Relaxed structures from a DFT study of an O vacancy near the interface of amorphous Al2O3 on amorphous InGaZn4O7

They can include metastable forms and reference structures, such as a clean host or a free molecule. Learned potentials proposed many of the starting structures, and made any amorphous part.

A periodic cell (Al52Ga11In11O154Zn44), relaxed in r2SCAN:
272
Lattice="11 0 0 0 11 0 0 0 25.5228" pbc="T T T"
Al 3.619 1.38 0.081
O 5.4 3.637 0.146
Zn 3.518 4.353 0.081
In 7.353 5.796 0.242
O 8.563 7.709 0.242
Zn 0.59 1.374 0.293
Al 10.706 4.592 0.385
Zn 2.243 7.011 0.424
Zn 5.086 8.716 0.423
Ga 6.643 0.49 0.547
Zn 10.518 7.885 0.521
O 6.988 9.71 0.617
O 3.197 8.877 0.785
Zn 8.61 2.347 1.434
O 2.984 5.6 1.443
O 5.973 7.257 1.44
O 3.907 1.881 1.742
O 10.419 1.599 1.86
O 6.865 1.372 2.135
O 7.764 4.013 2.063
O 0.899 7.625 2.086
O 10.861 4.503 2.171
In 7.731 8.373 2.179
In 5.715 3.209 2.3
Zn 4.46 6.525 2.39
Zn 1.356 5.727 2.625
Zn 2.366 8.925 2.66
Zn 10.719 10.939 2.838
O 8.869 6.759 2.858
O 9.512 9.448 2.93
O 1.661 10.694 3.034
Ga 3.03 0.957 3.092
Zn 0.333 2.8 3.201
O 4.859 4.885 3.334
In 8.948 4.839 3.634
Zn 10.469 7.743 3.553
O 3.777 7.907 3.637
O 6.929 9.572 3.667
O 4.396 10.974 3.828
Zn 6.307 0.604 3.85
O 2.148 2.436 3.854
O 5.465 2.508 4.399
O 1.941 5.455 4.48
Zn 5.246 8.957 4.455
Ga 8.643 10.017 4.598
O 10.191 3.36 4.722
In 3.432 3.846 4.686
O 10.291 0.17 4.828
Zn 5.737 5.764 4.842
O 0.907 8.357 4.841
Zn 2.595 7.288 5.093
O 9.964 6.246 5.234
O 7.666 0.444 5.348
O 7.547 5.001 5.26
Zn 0.986 10.298 5.305
O 6.369 7.384 5.591
Zn 4.32 0.557 5.695
In 0.38 4.791 5.806
O 8.94 8.637 5.788
Zn 9.446 1.595 5.904
Ga 8.153 6.851 5.912
O 4.654 4.67 6.109
O 2.467 0.25 6.18
In 6.471 3.251 6.172
O 5.046 9.765 6.223
In 10.757 7.898 6.62
O 1.866 3.577 6.682
O 3.284 7.719 6.837
Zn 6.656 10.798 6.9
O 5.425 1.469 7.048
Zn 1.552 1.654 7.024
O 8.221 2.473 7.14
Zn 5.39 8.149 7.246
O 0.796 9.501 7.409
Zn 2.896 9.606 7.374
O 0.634 6.15 7.499
O 10.739 1.492 7.595
O 8.745 6.905 7.76
Zn 4.705 5.119 7.988
O 6.277 4.044 8.211
Zn 2.391 6.799 8.245
O 6.77 9.618 8.42
Zn 9.727 2.871 8.533
Ga 2.002 3.843 8.539
O 5.61 6.761 8.55
Zn 4.258 1.188 8.569
Zn 0.079 10.832 8.608
Zn 7.007 2.339 8.767
Zn 7.326 5.635 8.84
O 2.599 2.128 8.909
O 3.875 10.305 8.926
Zn 10.273 5.725 8.96
O 3.151 5.119 9.156
In 8.356 8.513 9.158
O 8.819 4.477 9.334
O 0.424 3.988 9.437
O 9.546 10.14 9.676
O 5.707 1.397 9.93
O 2.395 7.727 9.875
O 8.578 2.045 10.056
Zn 5.711 10.232 10.057
O 1.184 10.967 10.236
O 10.45 7.151 10.265
O 7.54 7.081 10.435
Zn 5.537 7.287 10.4
In 2.865 9.616 10.683
Ga 8.586 0.376 10.797
In 2.151 1.7 10.972
Ga 8.438 3.681 11.084
Ga 1.095 7.268 11.056
Zn 3.483 5.114 11.214
O 6.618 3.908 11.335
O 4.785 8.854 11.253
O 7.205 10.353 11.316
Ga 5.428 2.478 11.375
Zn 0.428 4.399 11.381
Zn 10.807 9.988 11.386
O 3.729 3.193 11.568
Zn 8.995 6.949 11.731
O 3.477 0.319 11.824
O 9.62 4.932 11.83
O 4.948 6.142 11.946
O 1.715 5.774 12.047
O 1.204 8.819 12.043
O 9.795 0.423 12.172
O 0.742 2.66 12.171
O 9.405 8.648 12.651
Zn 6.485 5.307 12.751
O 8.455 2.635 12.865
Zn 4.741 7.844 12.97
Zn 7.75 9.586 12.992
O 5.64 1.62 13.115
Ga 10.185 1.982 13.122
Al 4.125 0.54 13.416
O 8.012 6.227 13.593
Zn 0.021 8.585 13.674
Zn 9.671 5.27 13.774
O 3.015 7.534 13.866
Zn 4.298 3.28 13.984
Al 2 6.078 13.998
Ga 7.11 2.421 14.09
Zn 1.577 2.672 14.133
O 6.359 8.324 14.081
O 2.712 4.433 14.213
O 0.215 6.664 14.204
O 3.206 1.665 14.312
O 6.18 4.071 14.311
O 4.237 9.985 14.329
O 0.193 1.239 14.42
O 10.516 3.714 14.379
O 7.217 10.656 14.573
O 1.242 9.613 14.837
Al 7.592 7.312 14.944
Al 2.866 8.919 14.929
Al 5.81 9.757 15.215
Al 0.363 10.983 15.548
O 7.79 1.895 15.748
O 9.08 7.792 15.826
Al 8.135 0.188 15.95
Al 5.886 4.773 16.027
O 4.347 5.709 15.969
O 1.816 6.029 15.972
Al 0.16 6.713 16.029
O 9.708 10.405 15.958
O 4.581 3.26 16.134
Al 10.745 3.754 16.095
Al 2.962 4.446 16.104
O 1.488 3.255 16.24
O 6.838 6.365 16.206
O 5.314 0.165 16.549
O 10.099 5.398 16.575
O 3.19 8.415 16.583
O 6.438 8.92 16.652
O 7.372 4.14 16.986
Al 9.72 8.948 16.97
O 0.909 0.513 17.055
Al 4.817 1.797 17.076
O 0.325 8.184 17.072
O 9.844 2.834 17.232
Al 3.498 6.515 17.36
Al 1.61 1.988 17.496
Al 7.938 2.508 17.52
Al 8.53 5.366 17.511
O 7.735 0.059 17.708
Al 6.436 7.463 17.746
Al 1.913 8.651 17.814
O 3.277 1.533 17.936
O 3.064 4.748 17.889
Al 6.086 10.273 17.943
O 6.133 2.314 18.21
O 5.023 6.574 18.384
O 7.783 6.601 18.55
O 2.426 7.206 18.626
O 9.43 9.404 18.67
O 2.189 10.023 18.847
O 1.091 2.935 18.896
O 5.972 8.837 18.991
O 8.77 1.906 19.106
Al 10.187 3.06 19.083
O 9.174 4.566 19.07
Al 8.918 0.138 19.233
Al 3.284 0.349 19.255
O 5.032 0.064 19.392
Al 2.497 4.165 19.407
Al 5.717 3.128 19.707
O 6.445 4.729 20.05
Al 5.204 5.998 20.038
O 3.921 3.156 20.067
O 1.183 5.266 20.082
Al 8.185 5.58 20.141
Al 9.944 8.469 20.073
O 0.678 8.38 20.167
O 10.629 0.21 20.265
Al 2.035 6.956 20.335
Al 4.956 8.777 20.43
Al 1.149 10.109 20.428
O 9.29 6.954 20.495
O 7.724 10.827 20.549
O 3.616 5.653 20.666
O 2.386 0.424 20.791
Al 6.085 0.383 20.922
O 10.554 2.997 20.925
O 3.268 8.408 20.965
O 5.856 2.111 21.134
O 5.841 7.308 21.08
Al 0.65 4.284 21.409
Al 10.743 1.395 21.665
O 9.398 9.118 21.657
O 5.331 9.937 21.698
Al 4.182 2.707 21.845
O 2.296 3.716 22.049
O 8.411 5.448 22.043
O 1.868 6.661 22.149
Al 8.996 7.213 22.234
Al 8.387 10.501 22.209
O 0.891 10.067 22.368
Al 3.348 5.376 22.521
Al 2.321 0.338 22.588
O 9.249 1.097 22.55
O 3.959 1.157 22.722
Al 2.938 8.117 22.746
O 4.777 4.138 22.835
O 6.813 0.375 22.949
O 1.05 1.637 22.923
Al 5.856 7.616 22.851
O 10.898 4.726 22.958
O 4.271 6.914 23.161
O 7.576 7.643 23.213
Al 9.06 4.467 23.322
O 10.435 7.449 23.264
O 7.579 3.336 23.403
Al 10.58 9.27 23.401
Al 5.036 10.649 23.398
O 3.228 9.88 23.482
Al 7.918 1.629 23.589
Al 0.857 6.353 23.678
Al 1.634 3.285 23.782
O 8.882 9.877 23.871
Al 6.061 4.098 24.085
O 2.326 5.112 24.074
O 5.771 8.989 24.077
O 1.949 7.876 24.238
Al 7.683 8.842 24.639
O 3.013 2.717 24.719
Al 2.091 9.588 25.03
O 5.043 0.437 25.101
O 9.161 4.67 25.075
O 0.263 9.514 25.089
O 0.457 3.181 25.165
O 8.037 1.429 25.304
O 0.369 6.151 25.436
O 2.166 0.336 25.506

A periodic cell (Al52Ga11In11O154Zn44), relaxed in r2SCAN:
272
Lattice="11 0 0 0 11 0 0 0 25.5228" pbc="T T T"
Al 3.631 1.533 0.157
O 8.522 7.731 0.159
Zn 0.537 1.415 0.286
Zn 2.248 7.059 0.4
Al 10.822 4.594 0.461
Zn 5.036 8.655 0.498
Ga 6.621 0.545 0.603
Zn 10.491 7.884 0.554
O 7.032 9.786 0.699
In 7.568 5.721 0.789
O 3.158 8.948 0.803
O 3.16 5.667 1.316
O 6.018 7.251 1.449
Zn 8.604 2.349 1.473
O 10.4 1.587 1.85
O 3.978 1.988 1.807
O 0.931 7.573 2.079
O 6.886 1.369 2.216
O 7.644 3.954 2.153
O 0.013 4.488 2.209
In 7.778 8.407 2.184
Zn 4.526 6.51 2.458
O 8.706 6.516 2.512
In 5.68 3.131 2.65
Zn 1.56 5.663 2.595
Zn 2.378 8.916 2.703
Zn 10.734 10.908 2.825
O 9.596 9.312 2.989
O 1.693 10.706 3.028
Ga 3.069 0.969 3.138
Zn 0.359 2.778 3.234
O 4.841 4.891 3.47
Zn 10.596 7.664 3.57
O 3.825 7.922 3.639
In 8.929 4.803 3.714
O 7.02 9.507 3.745
O 4.472 10.957 3.767
Zn 6.407 0.451 3.862
O 2.168 2.429 3.887
O 1.973 5.495 4.499
Zn 5.259 8.97 4.503
O 5.352 2.441 4.633
O 10.196 3.364 4.748
Ga 8.74 9.994 4.671
O 10.339 0.164 4.807
O 1.013 8.409 4.837
In 3.377 3.854 4.864
Zn 5.722 5.819 4.964
O 9.949 6.359 5.035
Zn 2.667 7.294 5.12
O 7.558 5.042 5.335
Zn 1.104 10.373 5.263
O 7.726 0.427 5.373
O 6.412 7.447 5.638
Zn 4.456 0.715 5.656
In 0.367 4.856 5.79
Zn 9.479 1.621 5.891
Ga 8.185 6.897 5.972
O 8.99 8.69 5.95
O 2.591 0.358 6.117
O 4.688 4.701 6.215
O 5.047 9.84 6.237
In 6.499 3.306 6.283
In 10.871 8.018 6.62
O 1.905 3.622 6.674
O 3.366 7.743 6.849
Zn 6.707 10.799 6.933
Zn 1.576 1.684 6.97
O 5.558 1.47 7.175
O 8.266 2.497 7.153
Zn 5.449 8.193 7.294
Zn 3.044 9.685 7.286
O 0.936 9.609 7.371
O 0.637 6.224 7.455
O 10.782 1.519 7.573
O 8.748 6.837 7.788
Zn 4.731 5.125 8.088
Zn 2.433 6.83 8.228
O 6.288 4.025 8.329
O 6.793 9.567 8.417
Zn 9.751 2.901 8.508
Ga 2.026 3.855 8.535
Zn 4.278 1.2 8.587
O 5.635 6.772 8.584
Zn 0.128 10.869 8.584
Zn 7.021 2.273 8.772
O 2.64 2.158 8.938
Zn 7.345 5.629 8.877
Zn 10.281 5.738 8.92
O 3.924 10.314 8.937
O 3.142 5.141 9.196
In 8.406 8.489 9.154
O 0.443 4.015 9.417
O 8.847 4.477 9.358
O 9.599 10.133 9.651
O 2.401 7.737 9.87
O 5.722 1.362 9.978
O 8.614 2.031 10.048
Zn 5.731 10.219 10.047
O 1.211 10.981 10.227
O 10.455 7.151 10.256
Zn 5.574 7.304 10.421
O 7.563 7.084 10.459
In 2.883 9.621 10.657
Ga 8.618 0.356 10.76
In 2.17 1.708 10.973
Ga 1.102 7.265 11.039
Ga 8.46 3.667 11.071
Zn 3.493 5.125 11.203
O 4.792 8.861 11.267
O 7.248 10.315 11.274
Ga 5.465 2.463 11.388
O 6.645 3.89 11.357
Zn 0.446 4.388 11.356
Zn 10.855 10.007 11.352
O 3.777 3.208 11.661
Zn 9.02 6.921 11.728
O 3.453 0.312 11.847
O 9.646 4.91 11.833
O 1.723 5.775 12.045
O 4.961 6.131 11.953
O 1.209 8.815 12.034
O 9.788 0.378 12.178
O 0.745 2.643 12.17
Zn 6.497 5.289 12.743
O 9.395 8.587 12.709
O 8.451 2.604 12.869
Zn 4.729 7.827 12.948
Zn 7.798 9.607 12.955
O 5.65 1.571 13.118
Ga 10.18 1.953 13.106
Al 4.121 0.542 13.423
O 8.024 6.173 13.594
Zn 0.041 8.579 13.649
Zn 4.244 3.308 13.84
Zn 9.701 5.239 13.757
O 3.02 7.53 13.866
Al 1.994 6.079 13.97
O 6.369 8.301 14.044
Ga 7.094 2.396 14.08
Zn 1.56 2.635 14.128
O 2.676 4.431 14.214
O 0.219 6.647 14.185
O 3.216 1.674 14.33
O 6.133 4.032 14.295
O 4.245 9.983 14.332
O 0.169 1.197 14.419
O 10.517 3.662 14.359
O 7.246 10.651 14.557
O 1.246 9.587 14.841
Al 7.616 7.304 14.889
Al 2.874 8.915 14.921
Al 5.842 9.726 15.132
Al 0.355 10.944 15.545
O 7.771 1.884 15.753
O 9.079 7.737 15.842
Al 8.167 0.188 15.932
O 4.337 5.713 15.934
Al 5.827 4.719 15.993
O 1.816 6.055 15.978
Al 0.141 6.706 15.998
O 9.71 10.36 15.992
Al 10.724 3.704 16.071
Al 2.951 4.431 16.076
O 1.475 3.24 16.231
O 4.543 3.259 16.167
O 6.894 6.305 16.166
O 10.071 5.361 16.482
O 5.294 0.158 16.573
O 3.182 8.423 16.584
O 6.49 8.905 16.567
O 0.928 0.493 17.034
O 7.3 4.108 16.99
Al 9.681 8.902 17.01
Al 4.778 1.787 17.084
O 0.294 8.159 17.072
O 9.827 2.788 17.216
Al 8.43 5.441 17.255
Al 3.441 6.521 17.309
Al 1.599 1.973 17.481
Al 7.926 2.493 17.525
O 7.752 0.046 17.698
Al 6.382 7.482 17.669
Al 1.875 8.652 17.785
Al 6.139 10.244 17.844
O 3.018 4.768 17.857
O 3.258 1.5 17.986
O 6.095 2.268 18.238
O 5.017 6.545 18.305
O 7.836 6.709 18.417
O 2.401 7.222 18.617
O 9.325 9.288 18.723
O 1.06 2.937 18.865
O 9.128 4.581 18.941
O 5.875 8.857 18.87
O 2.054 9.997 18.866
O 8.743 1.9 19.118
Al 10.152 3.067 19.066
Al 8.877 0.11 19.284
Al 3.145 0.319 19.304
Al 2.421 4.173 19.347
Al 5.676 3.181 19.675
O 4.835 10.902 19.665
Al 8.067 5.628 19.819
O 3.89 3.261 20.035
O 6.42 4.831 20.03
Al 5.13 6.125 20.011
O 1.15 5.247 20.11
Al 9.776 8.278 20.125
O 0.522 8.276 20.178
O 10.54 0.177 20.275
Al 1.964 6.979 20.317
Al 4.825 8.997 20.314
Al 1.025 10.028 20.455
O 3.547 5.798 20.639
O 7.619 10.829 20.56
O 9.046 6.748 20.746
O 2.2 0.453 20.79
O 10.557 3 20.922
O 3.126 8.59 20.934
O 5.722 7.468 20.97
Al 6.02 0.424 21.077
O 5.828 2.184 21.107
Al 0.651 4.268 21.462
O 9.264 9.046 21.625
Al 10.739 1.389 21.669
Al 4.161 2.828 21.814
O 5.328 9.815 21.861
O 2.332 3.745 22.094
O 1.801 6.76 22.137
Al 8.352 10.461 22.197
Al 8.786 7.282 22.441
O 0.821 10.038 22.387
O 9.243 1.043 22.531
Al 3.378 5.578 22.47
Al 2.278 0.397 22.571
O 3.949 1.214 22.634
O 4.889 4.36 22.577
Al 5.675 8.116 22.689
Al 2.804 8.271 22.717
O 6.752 0.436 22.924
O 10.816 4.862 22.925
O 7.99 5.654 22.889
O 1.052 1.674 22.962
O 4.216 7.159 23.087
O 7.362 8.027 23.128
O 7.787 3.317 23.242
Al 6.502 4.605 23.343
O 10.329 7.522 23.347
Al 9.154 4.497 23.543
Al 10.557 9.325 23.521
O 3.15 10.011 23.513
Al 4.962 10.762 23.515
Al 7.936 1.623 23.579
Al 0.812 6.452 23.665
Al 1.872 3.392 23.878
O 8.866 9.945 23.898
O 2.413 5.237 24.03
O 1.863 7.987 24.237
O 5.64 9.179 24.248
O 3.366 2.955 24.739
Al 7.602 8.948 24.683
O 6.012 4.971 24.998
O 5.046 0.628 25.133
Al 2.073 9.705 25.088
O 0.626 3.257 25.157
O 0.246 9.63 25.186
O 7.968 1.508 25.305
O 9.179 4.56 25.307
Zn 4.034 4.733 25.334
O 0.365 6.165 25.41
O 2.196 0.497 25.513

A periodic cell (Al52Ga11In11O154Zn44), relaxed in r2SCAN:
272
Lattice="11 0 0 0 11 0 0 0 25.5228" pbc="T T T"
O 2.167 0.349 0.012
Al 3.61 1.407 0.105
O 5.403 3.652 0.144
Zn 3.532 4.363 0.06
In 7.367 5.801 0.249
O 8.554 7.71 0.22
Zn 0.585 1.383 0.297
Al 10.732 4.595 0.391
Zn 2.248 7.016 0.41
Zn 10.511 7.882 0.518
Zn 5.077 8.694 0.464
Ga 6.651 0.498 0.571
O 7.025 9.733 0.658
O 3.184 8.88 0.796
Zn 8.607 2.377 1.419
O 2.99 5.604 1.432
O 5.979 7.262 1.47
O 3.883 1.925 1.759
O 10.411 1.611 1.857
O 6.865 1.397 2.147
O 7.761 4.029 2.07
O 0.897 7.626 2.083
O 10.873 4.51 2.176
In 7.74 8.381 2.186
In 5.71 3.226 2.303
Zn 4.455 6.526 2.397
Zn 1.369 5.734 2.623
Zn 2.354 8.929 2.666
O 8.886 6.758 2.829
Zn 10.709 10.951 2.838
O 9.519 9.449 2.944
O 1.655 10.702 3.046
Ga 3.023 0.968 3.102
Zn 0.332 2.808 3.204
O 4.855 4.891 3.345
In 8.949 4.85 3.635
Zn 10.477 7.742 3.55
O 3.775 7.915 3.638
O 6.935 9.577 3.68
O 4.4 10.983 3.816
Zn 6.315 0.609 3.851
O 2.138 2.437 3.877
O 5.454 2.512 4.41
O 1.945 5.462 4.481
Zn 5.244 8.966 4.453
Ga 8.648 10.022 4.609
O 10.189 3.372 4.725
In 3.431 3.849 4.694
O 10.293 0.18 4.83
Zn 5.737 5.775 4.849
O 0.916 8.365 4.837
Zn 2.601 7.292 5.096
O 9.965 6.263 5.227
O 7.549 5.013 5.262
Zn 0.997 10.31 5.291
O 7.667 0.451 5.354
O 6.374 7.394 5.595
Zn 4.331 0.579 5.684
In 0.38 4.803 5.803
O 8.941 8.649 5.808
Zn 9.447 1.603 5.904
Ga 8.156 6.859 5.922
O 4.656 4.678 6.114
O 2.478 0.265 6.171
In 6.472 3.26 6.173
O 5.031 9.774 6.222
In 10.767 7.913 6.616
O 1.866 3.585 6.682
O 3.292 7.717 6.838
Zn 6.652 10.798 6.897
Zn 1.549 1.661 7.01
O 5.432 1.473 7.053
O 8.225 2.485 7.137
Zn 5.396 8.154 7.247
O 0.814 9.51 7.402
Zn 2.917 9.615 7.356
O 0.632 6.159 7.495
O 10.742 1.496 7.594
O 8.744 6.9 7.766
Zn 4.705 5.123 7.993
O 6.275 4.044 8.215
Zn 2.392 6.801 8.243
O 6.764 9.608 8.409
Zn 9.729 2.876 8.53
Ga 2.003 3.841 8.539
Zn 4.256 1.19 8.566
O 5.614 6.763 8.55
Zn 0.088 10.834 8.602
Zn 7.004 2.336 8.761
Zn 7.328 5.633 8.841
O 2.598 2.127 8.909
O 3.877 10.306 8.926
Zn 10.273 5.727 8.958
O 3.151 5.117 9.158
In 8.351 8.512 9.158
O 8.82 4.477 9.335
O 0.425 3.99 9.434
O 9.553 10.135 9.662
O 5.706 1.393 9.929
O 2.398 7.72 9.878
O 8.578 2.042 10.047
Zn 5.706 10.228 10.048
O 1.183 10.961 10.236
O 10.455 7.143 10.271
O 7.544 7.079 10.438
Zn 5.542 7.282 10.401
In 2.864 9.61 10.677
Ga 8.591 0.371 10.78
In 2.15 1.694 10.97
Ga 8.439 3.675 11.08
Ga 1.101 7.258 11.061
Zn 3.485 5.107 11.211
O 6.619 3.901 11.336
O 4.785 8.85 11.25
O 7.214 10.337 11.289
Ga 5.427 2.474 11.373
Zn 0.434 4.39 11.379
Zn 10.807 9.976 11.382
O 3.728 3.186 11.573
Zn 9 6.936 11.732
O 3.471 0.31 11.825
O 9.627 4.915 11.829
O 4.953 6.132 11.944
O 1.721 5.763 12.048
O 1.209 8.813 12.044
O 9.79 0.413 12.163
O 0.741 2.649 12.172
O 9.414 8.639 12.649
Zn 6.485 5.295 12.757
O 8.453 2.624 12.86
Zn 4.74 7.832 12.96
Zn 7.762 9.584 12.967
O 5.637 1.609 13.108
Ga 10.182 1.97 13.117
Al 4.127 0.53 13.412
O 8.023 6.211 13.582
Zn 0.03 8.57 13.673
Zn 9.676 5.244 13.771
O 3.02 7.521 13.866
Zn 4.289 3.271 13.985
Al 1.998 6.065 14.005
O 6.381 8.317 14.047
Ga 7.106 2.408 14.083
Zn 1.573 2.648 14.136
O 2.694 4.41 14.216
O 0.212 6.644 14.194
O 3.209 1.646 14.322
O 6.172 4.053 14.314
O 4.252 9.973 14.326
O 0.188 1.215 14.413
O 10.508 3.686 14.39
O 7.223 10.673 14.546
O 1.251 9.6 14.837
Al 7.608 7.3 14.932
Al 2.875 8.909 14.926
Al 5.841 9.733 15.175
Al 0.368 10.966 15.546
O 7.789 1.892 15.743
O 9.118 7.748 15.813
Al 8.155 0.188 15.923
O 4.326 5.681 15.948
O 9.71 10.378 15.946
Al 5.875 4.758 16.029
O 1.803 6.026 15.971
Al 0.131 6.707 16.021
O 4.576 3.235 16.148
Al 10.742 3.724 16.106
Al 2.946 4.429 16.105
O 1.486 3.23 16.25
O 6.809 6.352 16.16
O 5.31 0.13 16.578
O 10.107 5.367 16.586
O 3.195 8.41 16.581
O 6.55 8.913 16.591
O 0.908 0.512 17.049
O 7.353 4.118 17.02
Al 9.713 8.927 16.971
Al 4.808 1.772 17.083
O 0.321 8.175 17.074
O 9.826 2.824 17.252
Al 3.487 6.505 17.339
Al 1.621 1.973 17.516
Al 7.923 2.467 17.534
Al 8.557 5.307 17.54
O 7.756 0.093 17.694
Al 6.452 7.431 17.696
Al 1.908 8.645 17.805
O 3.051 4.741 17.885
Al 6.157 10.236 17.888
O 3.289 1.493 17.972
O 6.115 2.252 18.237
O 5.029 6.55 18.327
O 7.796 6.577 18.509
O 2.433 7.206 18.62
O 9.407 9.403 18.667
O 2.149 10.015 18.849
O 1.093 2.928 18.906
O 5.981 8.818 18.898
O 8.758 1.905 19.138
Al 10.184 3.049 19.104
O 9.184 4.562 19.111
Al 8.91 0.138 19.261
Al 3.247 0.32 19.296
Al 2.505 4.177 19.418
O 4.942 10.881 19.6
Al 5.723 3.124 19.714
O 6.436 4.738 20.043
Al 5.196 6.025 20.002
O 3.93 3.166 20.069
O 1.178 5.267 20.087
Al 9.92 8.473 20.075
Al 8.159 5.586 20.15
O 0.65 8.356 20.161
O 10.607 0.196 20.277
Al 2.024 6.965 20.325
Al 4.923 8.882 20.325
Al 1.131 10.081 20.444
O 9.208 6.991 20.501
O 3.61 5.671 20.646
O 7.694 10.807 20.565
O 2.32 0.44 20.798
O 10.564 2.987 20.94
O 3.234 8.488 20.936
O 5.81 7.361 20.966
Al 6.071 0.358 21.056
O 5.861 2.106 21.134
Al 0.664 4.275 21.413
Al 10.746 1.387 21.674
O 9.429 9.138 21.669
Al 4.184 2.727 21.849
O 5.429 9.741 21.828
O 2.311 3.709 22.045
O 8.416 5.462 22.071
O 1.87 6.688 22.138
Al 8.956 7.231 22.247
Al 8.397 10.494 22.217
O 0.899 10.046 22.379
O 9.24 1.099 22.55
Al 3.392 5.439 22.514
Al 2.316 0.34 22.589
O 3.995 1.119 22.663
Al 5.808 7.902 22.691
Al 2.917 8.161 22.722
O 4.792 4.17 22.829
O 6.786 0.394 22.937
O 1.05 1.631 22.942
O 10.921 4.722 22.965
O 4.295 7.022 23.093
O 7.515 7.748 23.143
Al 9.075 4.471 23.334
O 10.411 7.444 23.271
O 7.583 3.347 23.398
Al 10.57 9.266 23.408
O 3.222 9.909 23.505
Al 5.019 10.648 23.477
Al 7.91 1.642 23.585
Al 0.861 6.367 23.668
Al 1.655 3.299 23.775
O 8.872 9.893 23.883
Al 6.075 4.128 24.085
O 2.362 5.142 24.058
O 1.942 7.896 24.228
O 5.762 9.043 24.176
Al 7.657 8.858 24.645
O 3.054 2.715 24.67
Al 2.08 9.599 25.044
O 5.042 0.48 25.131
O 9.185 4.634 25.089
O 0.254 9.523 25.096
O 0.517 3.198 25.186
O 8.026 1.442 25.3
O 0.38 6.156 25.427
